Relaxed structures: F-43m TiPtGe(100) on P-4m2 InGaP2(100) [zincblende (110)]

4 cells of TiPtGe(100) on 3 of InGaP2(100), with [010] along [001]; the film is strained by +0.7% and −3.8% in the plane and +1.9% along its normal. The learned potential PET-MAD placed the film on the substrate, for up to three pairs of terminations. DFT then relaxed up to 6 Å on each side of the interface, with the rest of the substrate held and the rest of the film rigid, and the same atoms of each slab alone.

The interface (18 Ga, 32 Ge, 18 In, 36 P, 32 Pt and 32 Ti atoms), relaxed in r2SCAN+rVV10:
168
Lattice="0 5.7092 0 -11.954 0 0 0 0 60.48" pbc="T T F"
P -9.967 3.951 6.865
P -5.983 3.951 6.865
P -1.998 3.951 6.865
In -7.976 5.305 7.432
In -3.991 5.305 7.432
In -0.006 5.305 7.432
P -7.969 1.534 9.005
P -3.984 1.534 9.005
P 0.001 1.534 9.005
Ga -9.96 2.845 8.975
Ga -5.975 2.845 8.975
Ga -1.99 2.845 8.975
P -9.962 4.134 11.005
P -5.978 4.134 11.005
P -1.993 4.134 11.005
In -7.968 5.697 11.037
In -3.984 5.697 11.037
In 0.001 5.697 11.037
P -7.969 1.548 13.006
P -3.985 1.548 13.006
P 0 1.548 13.006
Ga -9.962 2.855 13.006
Ga -5.977 2.855 13.006
Ga -1.992 2.855 13.006
In -7.969 0 14.998
In -3.985 0 14.998
In 0 0 14.998
P -9.962 4.161 14.998
P -5.977 4.161 14.998
P -1.992 4.161 14.998
P -7.969 1.548 16.99
P -3.985 1.548 16.99
P 0 1.548 16.99
Ga -9.962 2.855 16.99
Ga -5.977 2.855 16.99
Ga -1.992 2.855 16.99
In -7.969 0 18.983
In -3.985 0 18.983
In 0 0 18.983
P -9.962 4.161 18.983
P -5.977 4.161 18.983
P -1.992 4.161 18.983
P -7.969 1.548 20.975
P -3.985 1.548 20.975
P 0 1.548 20.975
Ga -9.962 2.855 20.975
Ga -5.977 2.855 20.975
Ga -1.992 2.855 20.975
In -7.969 0 22.967
In -3.985 0 22.967
In 0 0 22.967
P -9.962 4.161 22.967
P -5.977 4.161 22.967
P -1.992 4.161 22.967
P -7.888 1.589 24.925
Ga -9.916 2.833 24.932
Ga -1.978 2.835 24.916
P -11.913 1.544 24.976
P -3.928 1.502 25.04
Ga -5.859 2.865 24.961
P -9.826 4.12 26.901
P -5.756 4.227 26.93
P -1.949 4.181 26.854
In -11.826 5.645 26.941
In -7.812 5.689 26.854
In -3.82 0.179 27.251
P -7.738 1.456 28.888
Ga -1.759 3.007 28.893
P -0.2 1.253 29.042
Ga -9.421 3.164 29.034
Ga -6.245 3.3 29.034
P -4.097 1.711 29.506
Pt -1.629 5.198 30.128
Pt -7.87 5.132 30.2
Ti -6.139 1.132 31.201
Ti -3.386 3.631 31.298
Ti -11.952 1.198 31.447
Ge -3.143 0.801 31.545
Ge -0.21 3.811 31.549
Ge -9.302 0.95 31.576
Ti -9.427 3.67 31.631
Ge -6.298 3.807 31.588
Pt -4.78 5.254 32.925
Pt -7.739 2.355 33.038
Pt -1.829 2.42 32.964
Pt -10.776 5.252 33.105
Ge -6.248 0.939 34.487
Ti -9.255 0.959 34.545
Ti -3.31 0.969 34.503
Ge -0.334 0.986 34.519
Ge -9.251 3.796 34.545
Ti -6.258 3.818 34.519
Ge -3.311 3.828 34.482
Ti -0.332 3.808 34.535
Pt -10.763 2.387 36.031
Pt -4.786 2.387 36.031
Pt -7.775 5.242 36.031
Pt -1.798 5.242 36.031
Ge -9.269 0.96 37.544
Ti -6.28 0.96 37.544
Ge -3.292 0.96 37.544
Ti -0.303 0.96 37.544
Ti -9.269 3.815 37.544
Ge -6.28 3.815 37.544
Ti -3.292 3.815 37.544
Ge -0.303 3.815 37.544
Pt -7.775 2.387 39.057
Pt -1.798 2.387 39.057
Pt -10.763 5.242 39.057
Pt -4.786 5.242 39.057
Ti -9.269 0.96 40.57
Ge -6.28 0.96 40.57
Ti -3.292 0.96 40.57
Ge -0.303 0.96 40.57
Ge -9.269 3.815 40.57
Ti -6.28 3.815 40.57
Ge -3.292 3.815 40.57
Ti -0.303 3.815 40.57
Pt -10.763 2.387 42.083
Pt -4.786 2.387 42.083
Pt -7.775 5.242 42.083
Pt -1.798 5.242 42.083
Ge -9.269 0.96 43.595
Ti -6.28 0.96 43.595
Ge -3.292 0.96 43.595
Ti -0.303 0.96 43.595
Ti -9.269 3.815 43.595
Ge -6.28 3.815 43.595
Ti -3.292 3.815 43.595
Ge -0.303 3.815 43.595
Pt -7.775 2.387 45.108
Pt -1.798 2.387 45.108
Pt -10.763 5.242 45.108
Pt -4.786 5.242 45.108
Ti -9.269 0.96 46.621
Ge -6.28 0.96 46.621
Ti -3.292 0.96 46.621
Ge -0.303 0.96 46.621
Ge -9.269 3.815 46.621
Ti -6.28 3.815 46.621
Ge -3.292 3.815 46.621
Ti -0.303 3.815 46.621
Pt -10.763 2.387 48.134
Pt -4.786 2.387 48.134
Pt -7.775 5.242 48.134
Pt -1.798 5.242 48.134
Ge -9.265 0.96 49.62
Ge -3.288 0.96 49.62
Ti -9.269 3.822 49.648
Ge -6.28 3.816 49.619
Ti -3.292 3.822 49.648
Ge -0.303 3.816 49.619
Ti -6.281 0.959 49.651
Ti -0.304 0.959 49.651
Pt -7.775 2.391 51.12
Pt -1.798 2.391 51.12
Pt -10.763 5.244 51.127
Pt -4.785 5.244 51.127
Ti -9.139 0.846 52.625
Ti -3.162 0.846 52.625
Ti -6.41 3.942 52.627
Ti -0.433 3.942 52.627
Ge -6.378 0.886 52.71
Ge -0.401 0.886 52.71
Ge -9.179 3.889 52.71
Ge -3.202 3.889 52.71
Pt -10.772 2.391 53.777
Pt -4.795 2.391 53.777

The strained slab of F-43m TiPtGe(100) alone (32 Ge, 32 Pt and 32 Ti atoms), relaxed in r2SCAN+rVV10:
96
Lattice="0 5.7092 0 -11.954 0 0 0 0 38.4" pbc="T T F"
Pt -7.476 5.268 7.43
Pt -1.499 5.268 7.43
Ge -9.073 1.067 8.547
Ge -3.096 1.067 8.547
Ge -11.855 3.758 8.547
Ge -5.878 3.758 8.547
Ti -11.842 1.09 8.64
Ti -5.865 1.09 8.64
Ti -9.087 3.736 8.64
Ti -3.11 3.736 8.64
Pt -7.476 2.413 10.15
Pt -1.499 2.413 10.15
Pt -10.464 5.268 10.162
Pt -4.487 5.268 10.162
Ti -8.969 0.989 11.634
Ge -5.98 0.99 11.646
Ti -2.992 0.989 11.634
Ge -0.003 0.99 11.646
Ge -8.972 3.837 11.646
Ti -5.983 3.837 11.634
Ge -2.994 3.837 11.646
Ti -0.006 3.837 11.634
Pt -10.465 2.413 13.148
Pt -4.487 2.413 13.148
Pt -7.476 5.268 13.148
Pt -1.499 5.268 13.148
Ge -8.97 0.986 14.661
Ti -5.982 0.986 14.661
Ge -2.993 0.986 14.661
Ti -0.005 0.986 14.661
Ti -8.97 3.841 14.661
Ge -5.982 3.841 14.661
Ti -2.993 3.841 14.661
Ge -0.005 3.841 14.661
Pt -7.476 2.413 16.174
Pt -1.499 2.413 16.174
Pt -10.465 5.268 16.174
Pt -4.487 5.268 16.174
Ti -8.97 0.986 17.686
Ge -5.982 0.986 17.686
Ti -2.993 0.986 17.686
Ge -0.005 0.986 17.686
Ge -8.97 3.841 17.686
Ti -5.982 3.841 17.686
Ge -2.993 3.841 17.686
Ti -0.005 3.841 17.686
Pt -10.465 2.413 19.199
Pt -4.487 2.413 19.199
Pt -7.476 5.268 19.199
Pt -1.499 5.268 19.199
Ge -8.97 0.986 20.712
Ti -5.982 0.986 20.712
Ge -2.993 0.986 20.712
Ti -0.005 0.986 20.712
Ti -8.97 3.841 20.712
Ge -5.982 3.841 20.712
Ti -2.993 3.841 20.712
Ge -0.005 3.841 20.712
Pt -7.476 2.413 22.225
Pt -1.499 2.413 22.225
Pt -10.465 5.268 22.225
Pt -4.487 5.268 22.225
Ti -8.97 0.986 23.738
Ge -5.982 0.986 23.738
Ti -2.993 0.986 23.738
Ge -0.005 0.986 23.738
Ge -8.97 3.841 23.738
Ti -5.982 3.841 23.738
Ge -2.993 3.841 23.738
Ti -0.005 3.841 23.738
Pt -10.465 2.413 25.25
Pt -4.487 2.413 25.25
Pt -7.476 5.268 25.25
Pt -1.499 5.268 25.25
Ge -8.966 0.986 26.737
Ge -2.99 0.986 26.737
Ge -5.982 3.842 26.736
Ge -0.005 3.842 26.736
Ti -5.982 0.985 26.767
Ti -0.005 0.985 26.767
Ti -8.971 3.848 26.765
Ti -2.994 3.848 26.765
Pt -7.476 2.417 28.236
Pt -1.499 2.417 28.236
Pt -10.464 5.27 28.244
Pt -4.487 5.27 28.244
Ti -8.84 0.872 29.742
Ti -2.863 0.872 29.742
Ti -6.112 3.968 29.743
Ti -0.135 3.968 29.743
Ge -6.08 0.912 29.827
Ge -0.102 0.912 29.827
Ge -8.88 3.915 29.827
Ge -2.903 3.915 29.827
Pt -10.474 2.417 30.893
Pt -4.497 2.417 30.893

The interface (18 Ga, 32 Ge, 18 In, 36 P, 32 Pt and 32 Ti atoms), relaxed in r2SCAN+rVV10:
168
Lattice="0 5.7092 0 -11.954 0 0 0 0 60.48" pbc="T T F"
P -7.974 1.449 6.673
P -3.989 1.449 6.673
P -0.005 1.449 6.673
Ga -9.965 2.497 7.367
Ga -5.981 2.497 7.367
Ga -1.996 2.497 7.367
In -11.952 0.016 8.81
In -7.968 0.016 8.81
In -3.983 0.016 8.81
P -9.962 4.179 8.985
P -5.977 4.179 8.985
P -1.992 4.179 8.985
P -11.952 1.523 10.894
P -7.968 1.523 10.894
P -3.983 1.523 10.894
Ga -9.959 2.837 10.958
Ga -5.975 2.837 10.958
Ga -1.99 2.837 10.958
In -7.969 0 12.917
In -3.985 0 12.917
In 0 0 12.917
P -9.962 4.161 12.917
P -5.977 4.161 12.917
P -1.992 4.161 12.917
P -7.969 1.548 14.909
P -3.985 1.548 14.909
P 0 1.548 14.909
Ga -9.962 2.855 14.909
Ga -5.977 2.855 14.909
Ga -1.992 2.855 14.909
In -7.969 0 16.901
In -3.985 0 16.901
In 0 0 16.901
P -9.962 4.161 16.901
P -5.977 4.161 16.901
P -1.992 4.161 16.901
P -7.969 1.548 18.894
P -3.985 1.548 18.894
P 0 1.548 18.894
Ga -9.962 2.855 18.894
Ga -5.977 2.855 18.894
Ga -1.992 2.855 18.894
In -7.969 0 20.886
In -3.985 0 20.886
In 0 0 20.886
P -9.962 4.161 20.886
P -5.977 4.161 20.886
P -1.992 4.161 20.886
P -7.969 1.548 22.878
P -3.985 1.548 22.878
P 0 1.548 22.878
Ga -9.962 2.855 22.878
Ga -5.977 2.855 22.878
Ga -1.992 2.855 22.878
P -6.027 4.173 24.822
In -8.023 0.002 24.893
In -0.031 0.019 24.892
P -9.993 4.147 24.876
P -2.002 4.157 24.868
In -3.991 5.677 24.854
Ga -6.045 2.798 26.729
P -4.02 1.588 26.786
P -0.076 1.591 26.864
Ga -9.983 2.816 26.853
Ga -2.063 2.94 26.917
P -8.019 1.46 26.979
P -5.985 4.055 28.708
In -4.122 0.154 28.839
In -0.042 0.109 28.941
P -10.091 4.038 28.882
P -2.152 4.229 28.933
In -8.045 5.625 29.072
Pt -5.056 2.531 30.242
Pt -11.042 2.345 30.376
Ti -3.124 4.067 31.423
Ti -9.365 3.992 31.455
Ge -9.422 1.004 31.626
Ti -6.494 0.951 31.572
Ge -3.48 1.06 31.61
Ti -0.653 0.85 31.712
Ge -0.477 3.881 31.738
Ge -6.539 3.977 31.685
Pt -7.929 2.437 33.095
Pt -4.937 5.309 33.119
Pt -1.993 2.467 33.181
Pt -10.889 5.288 33.18
Ti -9.411 1.015 34.646
Ge -6.447 1.008 34.631
Ti -3.46 1.008 34.648
Ge -9.407 3.854 34.635
Ti -6.43 3.861 34.646
Ge -3.48 3.886 34.631
Ge -0.468 1.012 34.654
Ti -0.461 3.868 34.665
Pt -10.922 2.435 36.158
Pt -4.944 2.435 36.158
Pt -7.933 5.29 36.158
Pt -1.956 5.29 36.158
Ge -9.427 1.008 37.67
Ti -6.439 1.008 37.67
Ge -3.45 1.008 37.67
Ti -0.462 1.008 37.67
Ti -9.427 3.862 37.67
Ge -6.439 3.862 37.67
Ti -3.45 3.862 37.67
Ge -0.462 3.862 37.67
Pt -7.933 2.435 39.183
Pt -1.956 2.435 39.183
Pt -10.922 5.29 39.183
Pt -4.944 5.29 39.183
Ti -9.427 1.008 40.696
Ge -6.439 1.008 40.696
Ti -3.45 1.008 40.696
Ge -0.462 1.008 40.696
Ge -9.427 3.862 40.696
Ti -6.439 3.862 40.696
Ge -3.45 3.862 40.696
Ti -0.462 3.862 40.696
Pt -10.922 2.435 42.209
Pt -4.944 2.435 42.209
Pt -7.933 5.29 42.209
Pt -1.956 5.29 42.209
Ge -9.427 1.008 43.722
Ti -6.439 1.008 43.722
Ge -3.45 1.008 43.722
Ti -0.462 1.008 43.722
Ti -9.427 3.862 43.722
Ge -6.439 3.862 43.722
Ti -3.45 3.862 43.722
Ge -0.462 3.862 43.722
Pt -7.933 2.435 45.235
Pt -1.956 2.435 45.235
Pt -10.922 5.29 45.235
Pt -4.944 5.29 45.235
Ti -9.427 1.008 46.747
Ge -6.439 1.008 46.747
Ti -3.45 1.008 46.747
Ge -0.462 1.008 46.747
Ge -9.427 3.862 46.747
Ti -6.439 3.862 46.747
Ge -3.45 3.862 46.747
Ti -0.462 3.862 46.747
Pt -10.922 2.435 48.26
Pt -4.944 2.435 48.26
Pt -7.933 5.29 48.26
Pt -1.956 5.29 48.26
Ge -9.427 1.009 49.746
Ge -3.45 1.009 49.746
Ge -6.435 3.862 49.746
Ge -0.458 3.862 49.746
Ti -6.439 1.015 49.775
Ti -0.462 1.015 49.775
Ti -9.428 3.861 49.777
Ti -3.451 3.861 49.777
Pt -10.922 5.293 51.246
Pt -4.944 5.293 51.246
Pt -7.932 2.437 51.253
Pt -1.955 2.437 51.253
Ti -9.557 1.135 52.753
Ge -6.349 1.082 52.837
Ti -3.58 1.135 52.753
Ge -0.372 1.082 52.837
Ti -6.309 3.748 52.752
Ti -0.332 3.748 52.752
Ge -9.525 3.788 52.836
Ge -3.548 3.788 52.836
Pt -7.942 5.293 53.903
Pt -1.965 5.293 53.903
